Relaxed point defects in Li2CuVO4 (Pmn21)

Each is one defect in a periodic cell, named by the atoms that it adds and removes. Nearby atoms may have rearranged, and its site needn't be the most stable one. Unless it was free, the lattice is the bulk crystal's, which may come from another functional.

One O vacancy (Cu8Li16O31V8, charge +2), loosely relaxed in r2SCAN:
63
Lattice="6.2823 5.4022 -5.0832 6.2823 -5.4022 -5.0832 -6.2823 5.4022 -5.0832" pbc="T T T"
O 6.326 4.406 -13.594
Li 7.876 3.541 -12.772
Li 4.729 3.636 -12.77
V 3.154 6.341 -12.693
O 9.401 0.944 -10.978
O 3.158 6.44 -10.971
O 3.204 0.938 -10.943
O 1.337 8.962 -10.882
O 7.711 3.685 -10.826
O 4.867 3.832 -10.844
O 6.17 0.75 -10.653
O 1.408 3.649 -10.676
Li 4.627 2.086 -10.359
Li 1.559 1.749 -10.255
Li 7.827 1.779 -10.203
Cu 3.124 4.545 -10.199
V 6.321 4.557 -10.227
Li 1.563 7.169 -10.164
V -0.024 4.479 -10.117
V 5.279 -0.31 -9.644
O 4.668 1.496 -8.463
O 6.3 4.428 -8.504
O 6.237 -0.964 -8.396
O -0.005 4.43 -8.389
O 3.314 -0.812 -8.275
O 1.775 1.643 -8.265
O 8.044 1.762 -8.257
O -1.689 1.726 -8.195
O 3.169 4.588 -8.178
O -1.682 7.144 -8.176
O 1.725 7.081 -8.215
O 9.391 -0.748 -8.123
Li 1.615 3.536 -8.052
V 3.196 0.847 -7.691
Cu 0.029 0.907 -7.655
Li 4.764 3.551 -7.729
Li 7.872 3.607 -7.742
Li 7.835 -1.786 -7.623
Li -1.544 3.604 -7.565
V 3.144 6.249 -7.631
V -3.103 6.319 -7.616
Li 4.749 -1.974 -7.508
Cu 6.451 0.934 -7.488
Cu 0.034 6.308 -7.529
O 3.212 0.98 -5.976
O 6.286 -4.702 -5.681
O 0.085 0.828 -5.655
O 4.832 3.619 -5.75
O 4.85 -1.755 -5.622
O 6.266 0.734 -5.579
O -1.494 3.774 -5.575
Cu -3.358 4.392 -5.19
V 6.262 4.448 -5.156
Li 4.725 -3.606 -5.083
Cu 3.118 -0.919 -5.095
Li 4.742 1.802 -5.064
Li -1.52 1.869 -5.084
Li 1.65 1.664 -5.034
Cu 3.469 4.692 -4.903
O 3.177 -0.715 -3.11
O -1.718 1.666 -3.122
O 1.763 1.755 -3.118
Cu 0.037 0.923 -2.585

One V vacancy (Cu8Li16O32V7, charge -5), loosely relaxed in r2SCAN:
63
Lattice="6.2823 5.4022 -5.0832 6.2823 -5.4022 -5.0832 -6.2823 5.4022 -5.0832" pbc="T T T"
O 6.177 4.39 -13.481
Li 7.811 3.614 -12.661
Li 4.275 3.683 -12.456
O 2.348 3.059 -11.552
O 9.44 1.039 -11.042
O 3.163 6.416 -11.018
O 3.155 0.794 -10.842
O 4.923 3.661 -10.652
O 7.693 3.684 -10.747
O 1.358 9.108 -10.748
O 6.328 0.857 -10.476
Li 1.559 7.205 -10.263
Li 1.624 1.849 -10.246
Li 4.704 1.76 -10.181
Li 7.875 1.863 -10.152
Cu 2.727 4.161 -10.095
V 6.321 4.481 -10.134
Cu -0.029 5.346 -8.96
O 6.24 -0.998 -8.597
O 6.292 4.449 -8.393
O 9.433 -0.481 -8.333
O 4.392 1.835 -8.287
O 3.057 4.672 -8.278
O 1.868 7.284 -8.304
O 3.008 -0.693 -8.172
O 1.629 1.803 -8.233
O -1.652 1.911 -8.212
O 8.17 2.04 -8.246
O -1.951 7.4 -8.196
Li 7.883 -1.801 -8.096
Li 4.621 -1.834 -7.832
V 3.073 0.97 -7.661
V 9.457 1.107 -7.661
Li 4.706 3.602 -7.733
V 3.136 6.346 -7.691
Cu -0.049 0.905 -7.636
Li 7.931 3.814 -7.643
Li 1.578 3.603 -7.477
V -3.305 6.66 -7.472
Li -1.634 3.765 -7.45
O 0.024 4.528 -7.342
Cu 6.171 -0.2 -6.883
O 4.811 -1.742 -6.008
O 3.112 1.083 -5.956
O 4.857 3.692 -5.77
O -0.014 0.725 -5.652
O 6.25 -4.633 -5.542
O -1.498 3.554 -5.534
O 1.549 3.605 -5.504
O 6.271 0.932 -5.415
V 0.012 4.547 -5.363
Li 4.771 -3.353 -5.161
Li 1.541 1.754 -5.174
Cu 3.213 4.554 -5.187
Li -1.55 1.745 -5.119
Li 4.678 1.821 -5.066
Cu -3.178 4.315 -5.061
V 6.223 4.493 -5.042
Cu 3.863 -0.909 -4.691
O 1.535 1.652 -3.346
O -1.683 1.639 -3.213
O 3.147 -0.469 -3.003
Cu 0.01 0.995 -2.389

One V vacancy (Cu8Li16O32V7, charge -4, atomic moments summing to 1 μB), loosely relaxed in r2SCAN:
63
Lattice="6.2823 5.4022 -5.0832 6.2823 -5.4022 -5.0832 -6.2823 5.4022 -5.0832" pbc="T T T"
O 6.178 4.414 -13.503
Li 7.784 3.603 -12.674
Li 4.268 3.689 -12.448
O 2.331 3.072 -11.547
O 9.45 1.083 -11.045
O 3.158 6.405 -11.033
O 3.158 0.789 -10.855
O 7.704 3.68 -10.751
O 1.347 9.101 -10.759
O 4.929 3.65 -10.652
O 6.33 0.839 -10.436
Li 1.559 7.201 -10.274
Li 1.633 1.848 -10.245
Li 4.704 1.757 -10.166
Li 7.872 1.868 -10.14
Cu 2.769 4.148 -10.09
V 6.328 4.476 -10.142
Cu -0.052 5.383 -8.913
O 6.233 -1.017 -8.547
O 6.297 4.444 -8.403
O 9.434 -0.474 -8.339
O 4.412 1.796 -8.261
O 3.056 4.663 -8.27
O 1.853 7.265 -8.318
O 3.002 -0.702 -8.169
O 1.635 1.805 -8.218
O -1.655 1.948 -8.238
O 8.14 2.008 -8.225
O -1.941 7.399 -8.188
Li 7.897 -1.817 -8.11
Li 4.596 -1.86 -7.922
V 9.471 1.112 -7.676
Li 4.713 3.59 -7.74
Li 7.935 3.805 -7.659
V 3.127 6.34 -7.694
Cu -0.066 0.922 -7.642
V 3.066 0.957 -7.65
Li 1.578 3.604 -7.459
V -3.295 6.647 -7.476
Li -1.638 3.764 -7.416
O 0.02 4.544 -7.31
Cu 6.074 -0.293 -6.794
O 4.876 -1.664 -6.065
O 3.129 1.057 -5.939
O 4.851 3.71 -5.775
O -0.012 0.719 -5.662
O 6.257 -4.611 -5.562
O -1.498 3.565 -5.5
O 1.545 3.618 -5.476
O 6.24 0.896 -5.411
V 0.013 4.541 -5.343
Li 4.8 -3.326 -5.187
Li 1.544 1.744 -5.175
Cu 3.211 4.594 -5.201
Li -1.55 1.73 -5.125
Li 4.66 1.877 -5.058
Cu -3.198 4.317 -5.064
V 6.223 4.514 -5.06
Cu 3.929 -0.843 -4.719
O 1.551 1.64 -3.344
O -1.693 1.633 -3.214
O 3.174 -0.48 -3.03
Cu 0.007 0.974 -2.42

One interstitial O atom (Cu8Li16O33V8, charge -2), loosely relaxed in r2SCAN:
65
Lattice="6.2823 5.4022 -5.0832 6.2823 -5.4022 -5.0832 -6.2823 5.4022 -5.0832" pbc="T T T"
O 6.283 4.524 -13.507
O 4.267 7.102 -13.173
Li 4.665 3.701 -12.729
Li 7.9 3.7 -12.729
O 3.072 0.985 -10.952
O 9.494 0.985 -10.952
O 1.474 3.682 -10.873
O 3.04 6.351 -10.883
O 4.861 3.676 -10.768
O 7.705 3.676 -10.768
O 6.283 0.781 -10.702
O 1.423 8.984 -10.726
Li 4.704 1.803 -10.17
Li 7.862 1.803 -10.17
V 6.283 4.508 -10.204
V 0.001 9.831 -10.165
Li 1.454 1.865 -10.074
Cu 3.109 4.409 -10.114
Li 1.477 7.09 -10.085
V 0.001 4.216 -10.007
O 0.003 2.617 -9.063
O 6.283 -1.005 -8.52
O 6.282 4.429 -8.471
O 0 4.84 -8.296
O 3.231 -0.78 -8.169
O 9.335 -0.778 -8.17
O 4.722 1.728 -8.209
O 7.842 1.727 -8.209
O 2.016 1.696 -8.088
O 3.155 4.684 -8.144
O -1.787 7.246 -8.136
O 1.788 7.245 -8.136
Li -1.404 3.579 -7.756
Li 1.402 3.576 -7.756
Li 4.76 -1.832 -7.673
Li 7.806 -1.831 -7.674
Cu 0.002 1.167 -7.711
Li 4.714 3.578 -7.635
Li 7.851 3.579 -7.635
V 3.179 6.341 -7.6
Cu 0 6.664 -7.627
V 3.36 0.853 -7.534
V 9.206 0.855 -7.537
Cu 6.282 0.8 -7.379
O 4.811 -1.72 -5.789
O 3.244 0.948 -5.798
O 0 0.749 -5.732
O -1.421 3.674 -5.735
O 1.424 3.673 -5.735
O 4.862 3.58 -5.643
O 6.284 0.588 -5.483
Li -1.615 1.803 -5.191
Li 1.617 1.803 -5.192
V 0.002 4.504 -5.158
Cu -3.149 4.452 -5.082
Cu 3.152 4.452 -5.083
Li 4.831 -3.537 -4.99
Cu 3.175 -0.995 -5.03
Li 4.808 1.687 -5.001
O -1.702 1.734 -3.197
O 1.703 1.735 -3.196
O 3.127 -0.718 -3.06
Cu 0.001 0.947 -2.607
V 3.105 0.939 -2.517
O 0 0.603 -0.676

One interstitial O atom (Cu8Li16O33V8, charge -1, atomic moments summing to 1 μB), loosely relaxed in r2SCAN:
65
Lattice="6.2823 5.4022 -5.0832 6.2823 -5.4022 -5.0832 -6.2823 5.4022 -5.0832" pbc="T T T"
O 6.283 4.497 -13.504
O 4.338 7.049 -13.146
Li 4.659 3.692 -12.729
Li 7.906 3.692 -12.729
O 3.068 0.984 -10.955
O 9.498 0.984 -10.955
O 1.458 3.698 -10.885
O 3.044 6.327 -10.881
O 4.861 3.663 -10.764
O 7.706 3.663 -10.764
O 6.283 0.785 -10.707
O 1.423 9.007 -10.727
Li 4.695 1.795 -10.161
Li 7.87 1.795 -10.161
V 6.283 4.497 -10.209
V 0.002 9.846 -10.16
Li 1.444 1.887 -10.069
V 0.001 4.286 -10.057
Cu 3.108 4.398 -10.114
Li 1.499 7.129 -10.1
O 0.001 2.717 -8.992
O 6.283 -0.998 -8.519
O 6.282 4.431 -8.478
O 0 4.893 -8.321
O 3.233 -0.792 -8.166
O 9.332 -0.792 -8.166
O 4.686 1.715 -8.188
O 7.879 1.715 -8.189
O 1.945 1.645 -8.063
O 3.142 4.668 -8.141
O -1.784 7.229 -8.145
O 1.784 7.228 -8.144
Li -1.432 3.602 -7.757
Li 1.433 3.602 -7.757
Li 4.761 -1.851 -7.693
Li 7.805 -1.851 -7.693
Cu 0 1.211 -7.744
Li 4.713 3.577 -7.631
Li 7.852 3.577 -7.631
V 3.18 6.325 -7.6
Cu 0 6.649 -7.645
V 3.332 0.833 -7.529
V 9.234 0.834 -7.529
Cu 6.283 0.78 -7.421
O 4.827 -1.703 -5.802
O 3.24 0.925 -5.798
O 0.001 0.738 -5.744
O -1.417 3.673 -5.734
O 1.42 3.673 -5.734
O 4.863 3.605 -5.643
O 6.284 0.632 -5.507
Li -1.607 1.792 -5.192
Li 1.608 1.791 -5.192
V 0.001 4.507 -5.158
Cu -3.14 4.458 -5.081
Cu 3.143 4.457 -5.081
Li 4.839 -3.514 -4.986
Cu 3.177 -1.004 -5.03
Li 4.785 1.726 -5.017
O -1.699 1.71 -3.188
O 1.7 1.709 -3.188
O 3.141 -0.734 -3.057
Cu 0 0.921 -2.575
V 3.103 0.923 -2.517
O 0.001 0.642 -0.627

One interstitial Li atom (Cu8Li17O32V8, charge +1), loosely relaxed in r2SCAN:
65
Lattice="6.2823 5.4022 -5.0832 6.2823 -5.4022 -5.0832 -6.2823 5.4022 -5.0832" pbc="T T T"
O 6.269 4.423 -13.492
Li 4.684 3.618 -12.696
Li 7.851 3.567 -12.73
O 3.143 6.643 -11.026
O 3.141 1.083 -10.894
O 7.676 3.654 -10.752
O 6.392 0.69 -10.748
O 1.497 3.638 -10.683
O 4.782 3.637 -10.677
O 1.402 9.109 -10.748
Li 1.373 1.704 -10.307
Li 4.915 1.705 -10.31
Cu 3.13 4.867 -10.339
Li 7.898 1.785 -10.233
V 0.028 4.468 -10.165
V 6.253 4.468 -10.164
Li 1.531 7.26 -10.192
Li 3.149 2.796 -9.381
O 6.294 -0.978 -8.41
O -0.005 4.433 -8.438
O 6.288 4.433 -8.438
O -1.709 1.749 -8.276
O 7.991 1.749 -8.275
O 1.771 1.757 -8.284
O 4.512 1.756 -8.284
O 3.141 4.566 -8.281
O 3.141 -0.772 -8.178
O -1.727 7.14 -8.171
O 1.733 7.101 -8.238
O 9.423 -0.708 -8.144
V 9.424 0.976 -7.666
V 3.141 6.242 -7.685
Cu 0.002 6.348 -7.656
Li 4.714 -1.835 -7.648
Li 7.88 -1.785 -7.615
V 3.141 0.864 -7.618
Cu 0.025 0.963 -7.649
Cu 6.258 0.963 -7.649
Li -1.577 3.607 -7.642
Li 1.512 3.606 -7.574
Li 4.772 3.609 -7.573
Li 7.859 3.607 -7.641
V -3.142 6.332 -7.563
O 3.141 6.291 -5.959
O 3.141 0.928 -5.897
O 6.175 -4.711 -5.663
O 4.886 -1.747 -5.669
O -0.019 0.711 -5.655
O 6.298 0.713 -5.655
O -1.4 3.706 -5.666
O 1.435 3.589 -5.642
O 4.849 3.591 -5.642
Li 4.668 -3.616 -5.15
Li 1.568 1.745 -5.072
Li 4.713 1.747 -5.072
Li -1.531 1.857 -5.109
Cu -3.14 4.503 -5.106
V 0.042 4.461 -5.059
V 6.242 4.461 -5.058
Cu 3.14 -0.978 -5.045
Cu 3.141 4.429 -5.05
O -1.733 1.699 -3.155
O 1.726 1.737 -3.088
O 3.141 -0.719 -3.049
Cu -0.003 0.945 -2.571

One interstitial Cu atom (Cu9Li16O32V8, charge +1), loosely relaxed in r2SCAN:
65
Lattice="6.2823 5.4022 -5.0832 6.2823 -5.4022 -5.0832 -6.2823 5.4022 -5.0832" pbc="T T T"
O 6.279 4.294 -13.566
Li 4.675 3.52 -12.714
Li 7.886 3.529 -12.716
O 3.189 0.954 -11.018
O 9.381 0.957 -11.014
O 3.194 6.404 -11.028
O 6.284 0.734 -10.765
O 1.426 3.73 -10.842
O 1.425 9.085 -10.805
O 4.867 3.621 -10.683
O 7.699 3.624 -10.685
Li 1.657 1.855 -10.394
Li 4.73 1.754 -10.19
Li 7.838 1.757 -10.192
Cu 3.137 4.482 -10.208
Li 1.589 7.222 -10.228
V 6.283 4.414 -10.051
O 6.284 -0.945 -8.474
O 0.002 4.355 -8.474
O -1.821 1.919 -8.362
O 1.836 1.93 -8.371
Cu 0.008 2.089 -8.443
O 6.284 4.404 -8.327
O -1.723 7.12 -8.275
O 1.724 7.123 -8.27
O 3.078 -0.703 -8.199
O 9.487 -0.705 -8.196
O 4.593 1.7 -8.213
O 7.982 1.704 -8.217
O 3.205 4.693 -8.224
Li 4.697 -1.735 -7.71
Li 7.869 -1.739 -7.712
V 3.129 0.956 -7.674
V 9.44 0.953 -7.671
Li 4.693 3.58 -7.656
Li 7.874 3.58 -7.654
Cu 0.001 6.345 -7.667
V 3.151 6.334 -7.66
Cu 6.289 0.938 -7.614
Li -1.684 3.744 -7.611
Li 1.691 3.748 -7.61
Cu -0.017 0.181 -7.183
O 3.089 1.003 -5.947
O 4.86 -1.671 -5.756
O -1.428 3.669 -5.692
O 1.432 3.669 -5.691
O 4.859 3.683 -5.725
O 6.284 -4.623 -5.571
O 6.285 0.785 -5.629
O -0.002 0.735 -5.427
Li 4.631 -3.547 -5.307
Cu 3.146 -0.919 -5.127
V 6.285 -0.88 -5.14
Li -1.564 1.833 -5.075
Li 1.563 1.83 -5.078
Li 4.695 1.82 -5.149
Cu -3.15 4.452 -5.09
V 0.002 4.492 -5.119
Cu 3.154 4.454 -5.087
V 6.282 4.486 -5.14
O 3.082 -0.716 -3.142
O -1.712 1.793 -3.104
O 1.715 1.787 -3.106
V 3.135 0.926 -2.581
Cu 0 0.988 -2.524

One interstitial V atom (Cu8Li16O32V9, charge +5), loosely relaxed in r2SCAN:
65
Lattice="6.2823 5.4022 -5.0832 6.2823 -5.4022 -5.0832 -6.2823 5.4022 -5.0832" pbc="T T T"
O 6.283 4.273 -13.618
Li 4.714 3.552 -12.788
Li 7.853 3.552 -12.789
V 3.145 6.328 -12.681
O 3.1 6.345 -10.977
O 3.228 0.897 -10.915
O 9.341 0.899 -10.915
O 4.907 3.751 -10.814
O 7.66 3.751 -10.816
O 1.462 9.033 -10.813
O 6.283 0.715 -10.74
O 1.436 3.689 -10.597
Li 1.603 1.791 -10.526
V 6.284 4.63 -10.278
Li 4.742 1.86 -10.182
Li 7.824 1.86 -10.181
Cu 3.206 4.482 -10.234
Li 1.545 7.184 -10.159
V 0.003 4.457 -10.018
Cu 0.002 0.854 -8.626
O 6.284 4.577 -8.56
O 6.283 -0.895 -8.421
O 3.13 -0.682 -8.228
O 9.436 -0.684 -8.228
O 4.539 1.745 -8.183
O 8.026 1.742 -8.182
O 0.002 4.101 -8.186
O 3.313 4.751 -8.245
O -1.684 7.063 -8.195
O 1.686 7.063 -8.195
Li -1.891 3.673 -8.087
Li 1.895 3.675 -8.073
O -1.545 1.816 -7.961
O 1.546 1.816 -7.958
Li 4.774 3.633 -7.698
Li 7.793 3.632 -7.698
Cu 0.001 6.148 -7.675
V 3.14 0.927 -7.596
V -3.121 6.332 -7.564
V 3.123 6.333 -7.565
Li 4.687 -1.701 -7.544
Li 7.879 -1.701 -7.546
Cu 6.281 0.97 -7.524
V 0 2.472 -6.871
O 3.184 0.945 -5.892
O -1.306 3.507 -5.798
O 1.308 3.508 -5.798
O 0.001 1.031 -5.744
O 4.825 3.631 -5.73
O 6.284 -4.703 -5.615
O 4.849 -1.713 -5.511
O 6.283 0.67 -5.539
Li 4.681 -3.61 -5.435
Cu 3.077 -0.919 -5.152
V 6.284 4.37 -5.178
Li 4.74 1.782 -5.075
Cu -3.027 4.387 -5.136
Cu 3.031 4.389 -5.137
V 0.002 4.545 -5.03
Li -1.746 1.777 -4.871
Li 1.746 1.778 -4.871
O 2.972 -0.652 -3.162
O -1.749 1.854 -2.943
O 1.751 1.852 -2.942
Cu 0 0.984 -2.623

One interstitial V atom (Cu8Li16O32V9, charge +4, atomic moments summing to 0.9 μB), loosely relaxed in r2SCAN:
65
Lattice="6.2823 5.4022 -5.0832 6.2823 -5.4022 -5.0832 -6.2823 5.4022 -5.0832" pbc="T T T"
O 6.283 4.215 -13.635
Li 4.708 3.559 -12.762
Li 7.858 3.559 -12.764
V 3.176 6.332 -12.689
O 3.116 6.341 -10.972
O 3.205 0.91 -10.926
O 9.362 0.913 -10.925
O 4.903 3.746 -10.803
O 7.662 3.745 -10.806
O 1.465 9.011 -10.835
O 6.283 0.736 -10.705
O 1.433 3.695 -10.649
Li 1.581 1.798 -10.496
Li 4.733 1.86 -10.173
Li 7.832 1.86 -10.172
Cu 3.196 4.476 -10.245
V 6.283 4.623 -10.228
Li 1.562 7.177 -10.16
V 0.004 4.474 -10.05
Cu 0.002 0.733 -8.576
O 6.284 4.514 -8.508
O 6.282 -0.9 -8.399
O 0.003 4.219 -8.268
O 3.297 4.744 -8.256
O 3.117 -0.69 -8.215
O 9.448 -0.692 -8.214
O 4.52 1.738 -8.188
O 8.044 1.735 -8.187
O -1.704 7.086 -8.196
O 1.704 7.085 -8.196
O -1.56 1.812 -8.021
O 1.561 1.813 -8.018
Li -1.852 3.702 -8.046
Li 1.856 3.706 -8.018
Li 4.753 3.612 -7.71
Li 7.815 3.61 -7.708
Li 4.689 -1.703 -7.571
Li 7.876 -1.705 -7.575
V 3.108 0.931 -7.605
V -3.132 6.332 -7.575
Cu 0.001 6.252 -7.617
V 3.134 6.334 -7.574
Cu 6.281 0.985 -7.546
V -0.001 2.481 -6.909
O 3.17 0.941 -5.888
O 4.825 3.608 -5.754
O -1.322 3.552 -5.747
O 1.325 3.555 -5.746
O 6.284 -4.714 -5.642
O 4.853 -1.706 -5.559
O 0.001 0.938 -5.626
O 6.284 0.695 -5.548
Li 4.705 -3.605 -5.408
Cu 3.085 -0.924 -5.165
V 6.285 4.352 -5.212
Li 4.724 1.776 -5.076
Cu -3.066 4.419 -5.126
Cu 3.077 4.419 -5.127
V 0.001 4.533 -5.026
Li -1.704 1.775 -4.899
Li 1.705 1.777 -4.899
O 2.987 -0.66 -3.173
O -1.738 1.842 -2.954
O 1.738 1.839 -2.953
Cu -0.001 0.946 -2.611

O in place of one Li atom (Cu8Li15O33V8, charge -1), loosely relaxed in r2SCAN:
64
Lattice="6.2823 5.4022 -5.0832 6.2823 -5.4022 -5.0832 -6.2823 5.4022 -5.0832" pbc="T T T"
O 6.282 4.403 -13.526
Li 4.716 3.563 -12.706
Li 7.846 3.584 -12.711
V 3.15 6.32 -12.695
O 9.476 1.054 -11.006
O 3.121 6.386 -10.969
O 3.197 0.929 -10.923
O 4.844 3.526 -10.75
O 7.689 3.616 -10.765
O 1.413 3.674 -10.772
O 1.413 9.039 -10.781
O 6.291 0.681 -10.691
Li 4.753 1.703 -10.157
Li 1.6 1.788 -10.246
Li 7.836 1.753 -10.213
Cu 3.161 4.417 -10.207
V 6.241 4.409 -10.169
Li 1.547 7.197 -10.182
V 0.008 9.877 -10.171
O 6.255 -0.954 -8.431
O 0.003 4.417 -8.444
O 6.258 4.406 -8.427
O 1.736 1.743 -8.263
O 3.123 -0.78 -8.157
O -1.706 1.733 -8.194
O 4.565 1.719 -8.219
O 8.017 1.726 -8.228
O 3.192 4.695 -8.221
O -1.737 7.138 -8.225
O 1.708 7.126 -8.23
O 9.435 -0.754 -8.131
Li 1.623 3.599 -7.758
Li 7.846 -1.84 -7.7
Li -1.58 3.606 -7.651
Li 4.701 3.575 -7.665
Li 7.846 3.6 -7.668
V 3.155 6.34 -7.656
Li 4.691 -1.791 -7.627
V 3.138 0.89 -7.628
Cu 0.074 0.977 -7.589
Cu 6.291 0.98 -7.615
V -3.134 6.291 -7.578
Cu -0.031 6.331 -7.567
O 3.208 0.9 -5.937
O 1.702 4.103 -5.902
O 4.854 -1.732 -5.667
O -0.203 0.577 -5.702
O 4.901 3.622 -5.714
O -1.483 3.694 -5.689
O 6.282 -4.674 -5.628
O 6.276 0.747 -5.626
O 1.038 2.867 -5.392
Li 4.749 -3.577 -5.081
Cu 3.092 -0.923 -5.062
V 6.277 -0.91 -5.091
Li -1.55 1.811 -5.138
Li 4.665 1.792 -5.093
Cu -3.188 4.438 -5.051
V -0.005 4.383 -5.074
Cu 3.41 4.655 -4.986
O -1.729 1.779 -3.186
O 3.134 -0.77 -3.07
O 1.704 1.689 -2.897
Cu -0.058 0.936 -2.573

O in place of one Li atom (Cu8Li15O33V8, charge -3), loosely relaxed in r2SCAN:
64
Lattice="6.2823 5.4022 -5.0832 6.2823 -5.4022 -5.0832 -6.2823 5.4022 -5.0832" pbc="T T T"
O 6.293 4.373 -13.489
Li 4.707 3.522 -12.723
Li 7.875 3.537 -12.702
V 3.198 6.298 -12.744
O 3.172 6.396 -11.012
O 9.554 1.16 -10.925
O 3.232 0.857 -10.838
O 4.861 3.552 -10.773
O 7.709 3.622 -10.753
O 1.424 3.669 -10.833
O 1.436 9.029 -10.734
O 6.208 0.815 -10.457
Li 1.605 1.77 -10.334
Cu 3.147 4.449 -10.268
Li 7.849 1.722 -10.199
V 6.263 4.397 -10.154
Li 1.59 7.163 -10.154
Li 4.707 1.756 -10.072
V 0.009 9.845 -10.134
O -0.078 4.41 -8.612
O 6.194 -0.875 -8.407
O 6.284 4.362 -8.409
O 1.71 1.759 -8.273
O 3.299 4.633 -8.318
O 3.097 -0.764 -8.207
O 9.479 -0.757 -8.198
O -1.651 1.719 -8.235
O 8.06 1.736 -8.219
O -1.737 7.065 -8.167
O 1.663 7.099 -8.198
O 4.515 1.763 -8.148
Li 7.763 -1.946 -7.996
Li 1.629 3.655 -7.905
Li 4.671 -1.838 -7.738
Cu 6.292 1.005 -7.703
V 3.103 0.887 -7.625
Li -1.503 3.557 -7.637
Li 4.707 3.59 -7.604
Li 7.859 3.562 -7.624
Cu 0.09 0.963 -7.542
V -3.108 6.198 -7.494
V 2.988 6.183 -7.508
Cu -0.043 6.154 -7.383
O 1.562 4.811 -6.503
O 3.17 0.863 -5.927
O 4.839 -1.724 -5.785
O -0.138 0.588 -5.654
O 6.277 0.803 -5.666
O -1.261 3.583 -5.729
O 6.288 -4.714 -5.589
O 4.853 3.641 -5.628
V 6.265 -0.892 -5.236
Cu 3.01 4.224 -5.154
Li 4.799 -3.558 -5.097
Li 4.651 1.756 -5.065
Cu -3.005 4.288 -5.108
V 0.212 4.398 -5.109
Cu 3.131 -0.955 -5.023
Li -1.51 1.786 -5.049
O 1.353 3.122 -4.82
O -1.881 1.675 -3.122
O 3.165 -0.854 -3.03
O 1.671 1.531 -2.707
Cu -0.178 0.965 -2.58

O in place of one Li atom (Cu8Li15O33V8, charge -2, atomic moments summing to 1 μB), loosely relaxed in r2SCAN:
64
Lattice="6.2823 5.4022 -5.0832 6.2823 -5.4022 -5.0832 -6.2823 5.4022 -5.0832" pbc="T T T"
O 6.295 4.375 -13.499
Li 4.725 3.52 -12.722
Li 7.874 3.549 -12.714
V 3.207 6.298 -12.718
O 3.17 6.388 -10.988
O 9.588 0.984 -10.932
O 3.204 0.836 -10.846
O 4.86 3.56 -10.761
O 7.717 3.591 -10.76
O 1.405 3.656 -10.846
O 1.422 9.017 -10.736
O 6.15 0.83 -10.409
Li 1.594 1.765 -10.287
Cu 3.132 4.417 -10.289
Li 7.856 1.71 -10.215
V 6.279 4.387 -10.155
Li 1.569 7.153 -10.164
Li 4.645 1.783 -10.053
V 0.001 9.844 -10.142
O -0.115 4.404 -8.645
O 6.192 -0.882 -8.376
O 6.293 4.357 -8.41
O 1.701 1.766 -8.257
O 3.279 4.642 -8.315
O 3.096 -0.754 -8.198
O 9.5 -0.746 -8.173
O -1.651 1.715 -8.222
O 8.073 1.72 -8.224
O 1.732 7.111 -8.208
O 4.497 1.77 -8.132
O -1.651 7.028 -8.113
Li 7.823 -1.913 -7.973
Li 1.587 3.654 -7.925
Li 4.658 -1.816 -7.734
Cu 6.285 1.037 -7.735
V 3.089 0.891 -7.6
Li -1.503 3.54 -7.618
Li 4.718 3.588 -7.598
Li 7.866 3.554 -7.625
V 3.091 6.219 -7.581
Cu 0.088 0.934 -7.547
V -3.088 6.195 -7.496
Cu -0.038 6.05 -7.336
O 1.339 4.879 -6.568
O 3.16 0.866 -5.903
O 4.813 -1.752 -5.801
O -0.109 0.581 -5.65
O 6.26 0.78 -5.7
O -1.268 3.57 -5.675
O 6.3 -4.716 -5.601
O 4.837 3.652 -5.625
V 6.237 -0.905 -5.269
Cu 2.919 4.455 -5.241
Li 4.795 -3.579 -5.097
Li -1.493 1.761 -5.066
Li 4.638 1.77 -5.052
Cu -3.038 4.273 -5.095
V 0.169 4.413 -5.055
Cu 3.119 -0.951 -5.013
O 1.467 3.253 -4.839
O -1.791 1.688 -3.122
O 3.174 -0.856 -3.02
O 1.733 1.555 -2.788
Cu -0.087 0.925 -2.572

O in place of one Cu atom (Cu7Li16O33V8, charge -1), loosely relaxed in r2SCAN:
64
Lattice="6.2823 5.4022 -5.0832 6.2823 -5.4022 -5.0832 -6.2823 5.4022 -5.0832" pbc="T T T"
O 6.287 4.394 -13.54
Li 7.858 3.571 -12.76
Li 4.809 3.514 -12.711
O 9.424 1.23 -11.15
O 3.141 6.365 -11.085
O 3.141 1.008 -11.006
O 7.701 3.649 -10.786
O 1.484 9.099 -10.779
O 6.295 0.724 -10.742
O 1.406 3.621 -10.735
O 4.878 3.62 -10.734
Li 1.586 7.203 -10.313
Li 1.552 1.772 -10.193
Li 4.73 1.771 -10.193
Li 7.855 1.765 -10.225
Cu 3.142 4.477 -10.205
V 6.289 4.473 -10.181
O 9.425 -0.39 -9.096
O 6.278 -1.008 -8.457
O -0.013 4.431 -8.453
O 6.296 4.431 -8.453
O 1.714 7.151 -8.363
O -1.703 7.105 -8.251
O 1.721 1.719 -8.232
O 4.561 1.72 -8.232
O -1.717 1.807 -8.225
O 8 1.805 -8.226
O 3.141 4.666 -8.175
O 3.141 -0.752 -8.141
V 9.425 0.911 -7.768
Li 4.707 -1.831 -7.676
O 9.425 -0.981 -7.719
Cu -0.033 0.929 -7.669
Cu 6.315 0.93 -7.669
Li 1.589 3.612 -7.655
Li 4.695 3.614 -7.657
V 3.142 6.356 -7.73
Li 7.758 -1.888 -7.63
V 3.141 0.912 -7.624
Li -1.577 3.635 -7.642
Li 7.86 3.634 -7.642
Cu 0.05 6.348 -7.642
O 3.14 0.969 -5.897
O 1.245 3.554 -5.776
O 5.038 3.553 -5.777
O 6.271 -4.679 -5.659
O 4.866 -1.754 -5.702
O -0.004 0.713 -5.675
O 6.286 0.713 -5.675
O -1.483 3.699 -5.695
Li -1.586 1.802 -5.23
Li 4.707 -3.64 -5.142
Cu 3.143 -0.973 -5.092
V 6.277 -0.93 -5.099
Li 1.559 1.803 -5.132
Li 4.723 1.804 -5.131
V -0.015 4.453 -5.12
V 6.299 4.451 -5.121
Cu -3.142 4.529 -5.034
O -1.714 1.749 -3.28
O 1.703 1.702 -3.168
O 3.141 -0.738 -3.104
Cu -0.049 0.946 -2.559
V 3.141 0.922 -2.573
